Relaxed structures: Ge5Te6

In Ge5Te6, one Ge atom in 15 (site 2 of 3) was replaced by As, In or Sb. All runs used one cell of 33 atoms, in which the atoms and the lattice relaxed.

Ge5Te6 (C2/m), relaxed in r2SCAN+rVV10:
{"group": "C2/m", "cell": {"a": 7.017, "b": 4.059, "c": 21.078, "beta": 96.71}, "sites": [["Ge", "2a", 0, 0, 0], ["Ge", "4i", 0.0465, 0.5, 0.6456], ["Ge", "4i", 0.2262, 0.5, 0.1745], ["Te", "4i", 0.0865, 0, 0.2496], ["Te", "4i", 0.1381, 0.5, 0.9184], ["Te", "4i", 0.1874, 0, 0.5748]]}

Ge5Te6 (C2/m), relaxed in rVV10:
{"group": "C2/m", "cell": {"a": 7.2, "b": 4.16, "c": 21.587, "beta": 96.68}, "sites": [["Ge", "2a", 0, 0, 0], ["Ge", "4i", 0.0463, 0.5, 0.6393], ["Ge", "4i", 0.2264, 0.5, 0.1778], ["Te", "4i", 0.0864, 0, 0.2523], ["Te", "4i", 0.1383, 0.5, 0.9177], ["Te", "4i", 0.1877, 0, 0.5692]]}

In substituting for Ge (site 2 of 3) in Ge5Te6 (C2/m), 1 in 15, relaxed in r2SCAN+rVV10:
33
Lattice="-0.0007 -7.0642 -0.0088 -6.1167 3.5315 0.0176 2.0812 -1.2016 -20.9346" pbc="T T T"
Ge 0.023 -4.745 -20.904
Ge -1.997 -1.181 -20.895
Ge -4.02 2.321 -20.885
Te 0.043 -2.381 -19.254
Te -4.034 -2.38 -19.245
Te -1.994 1.151 -19.245
Ge -2.003 -3.549 -17.241
Ge -4.046 -0.024 -17.232
Ge 0.04 -0.023 -17.241
Te 0.042 -4.734 -15.708
Te -1.997 -1.202 -15.699
Te -4.035 2.33 -15.687
Ge -4.047 -2.373 -13.478
Ge 0.031 -2.373 -13.487
Ge -2.01 1.161 -13.474
Te -2.002 -3.552 -12.015
Te -4.042 -0.022 -12.006
Te 0.038 -0.022 -12.017
Te 0.007 -4.712 -8.885
Te -2.034 -1.183 -8.876
Te -4.073 2.352 -8.921
Ge -4.066 -2.386 -7.416
Ge 0.033 -2.35 -7.424
Ge -2.049 1.183 -7.42
Te -1.983 -3.498 -5.271
Te -4.079 -0.067 -5.262
Te -0.055 0.032 -5.27
Ge 0.004 -4.713 -3.671
Ge -2.034 -1.179 -3.662
In -4.075 2.352 -3.604
Te -4.077 -2.352 -1.739
Te -0.002 -2.357 -1.748
Te -2.038 1.177 -1.739

In substituting for Ge (site 2 of 3) in Ge5Te6 (C2/m), 1 in 15, relaxed in rVV10:
33
Lattice="-0.0021 -7.2499 -0.0104 -6.2754 3.6231 0.0208 2.1425 -1.2369 -21.3572" pbc="T T T"
Ge 0.034 -4.871 -21.327
Ge -2.042 -1.221 -21.316
Ge -4.119 2.378 -21.304
Te 0.054 -2.45 -19.656
Te -2.035 1.175 -19.652
Te -4.129 -2.449 -19.646
Ge -2.05 -3.645 -17.509
Ge -4.146 -0.029 -17.498
Ge 0.049 -0.029 -17.508
Te 0.05 -4.865 -15.963
Te -2.039 -1.238 -15.953
Te -4.13 2.384 -15.938
Ge -4.152 -2.437 -13.611
Ge 0.033 -2.436 -13.621
Ge -2.061 1.19 -13.609
Te -2.051 -3.649 -12.128
Te -4.143 -0.026 -12.118
Te 0.043 -0.025 -12.13
Te 0.005 -4.836 -9.181
Te -2.087 -1.213 -9.171
Te -4.177 2.412 -9.196
Ge -4.171 -2.443 -7.677
Ge 0.028 -2.416 -7.688
Ge -2.092 1.208 -7.679
Te -2.042 -3.594 -5.437
Te -4.186 -0.061 -5.426
Te -0.05 0.029 -5.435
Ge 0.003 -4.837 -3.798
Ge -2.087 -1.211 -3.788
In -4.179 2.413 -3.724
Te -4.181 -2.413 -1.83
Te -0.003 -2.422 -1.841
Te -2.087 1.205 -1.832

Sb substituting for Ge (site 2 of 3) in Ge5Te6 (C2/m), 1 in 15, relaxed in r2SCAN+rVV10:
33
Lattice="-0.0024 -7.0662 -0.0074 -6.116 3.5311 0.0148 2.0751 -1.1981 -21.0659" pbc="T T T"
Ge 0.015 -4.744 -21.008
Ge -2.003 -1.176 -21.001
Ge -4.021 2.322 -20.993
Te -4.04 -2.379 -19.382
Te 0.039 -2.378 -19.39
Te -1.999 1.154 -19.367
Ge -2.006 -3.547 -17.326
Ge -4.049 -0.024 -17.318
Ge 0.04 -0.023 -17.327
Te 0.037 -4.735 -15.805
Te -1.999 -1.2 -15.798
Te -4.036 2.33 -15.789
Ge -4.05 -2.374 -13.539
Ge 0.028 -2.372 -13.547
Ge -2.01 1.161 -13.536
Te -2.005 -3.553 -12.08
Te -4.044 -0.022 -12.072
Te 0.036 -0.021 -12.08
Te -0.002 -4.711 -8.967
Te -2.039 -1.178 -8.96
Te -4.078 2.354 -8.98
Ge -4.074 -2.373 -7.491
Ge 0.016 -2.352 -7.498
Ge -2.046 1.181 -7.492
Te -1.967 -3.489 -5.343
Te -4.08 -0.087 -5.336
Te -0.078 0.045 -5.344
Ge 0.001 -4.712 -3.669
Ge -2.037 -1.179 -3.662
Sb -4.077 2.354 -3.633
Te -0.045 -2.382 -1.767
Te -4.078 -2.305 -1.759
Te -1.993 1.151 -1.758

Sb substituting for Ge (site 2 of 3) in Ge5Te6 (C2/m), 1 in 15, relaxed in rVV10:
33
Lattice="0.0004 -7.2414 -0.0062 -6.2717 3.621 0.0124 2.1207 -1.2244 -21.5542" pbc="T T T"
Ge 0.009 -4.859 -21.483
Ge -2.059 -1.199 -21.477
Ge -4.127 2.383 -21.47
Te 0.033 -2.433 -19.855
Te -4.148 -2.433 -19.849
Te -2.057 1.188 -19.83
Ge -2.06 -3.631 -17.637
Ge -4.157 -0.021 -17.631
Ge 0.036 -0.021 -17.637
Te 0.032 -4.848 -16.1
Te -2.057 -1.224 -16.094
Te -4.145 2.393 -16.087
Ge -4.157 -2.428 -13.72
Ge 0.024 -2.427 -13.726
Ge -2.068 1.194 -13.717
Te -2.062 -3.636 -12.237
Te -4.154 -0.017 -12.231
Te 0.028 -0.016 -12.237
Te 0.001 -4.828 -9.287
Te -2.09 -1.207 -9.281
Te -4.181 2.414 -9.295
Ge -4.177 -2.428 -7.781
Ge 0.014 -2.41 -7.787
Ge -2.097 1.211 -7.781
Te -2.026 -3.58 -5.532
Te -4.184 -0.075 -5.526
Te -0.07 0.04 -5.532
Ge 0 -4.828 -3.812
Ge -2.091 -1.207 -3.806
Sb -4.182 2.414 -3.763
Te -4.181 -2.361 -1.876
Te -0.045 -2.441 -1.882
Te -2.045 1.181 -1.876
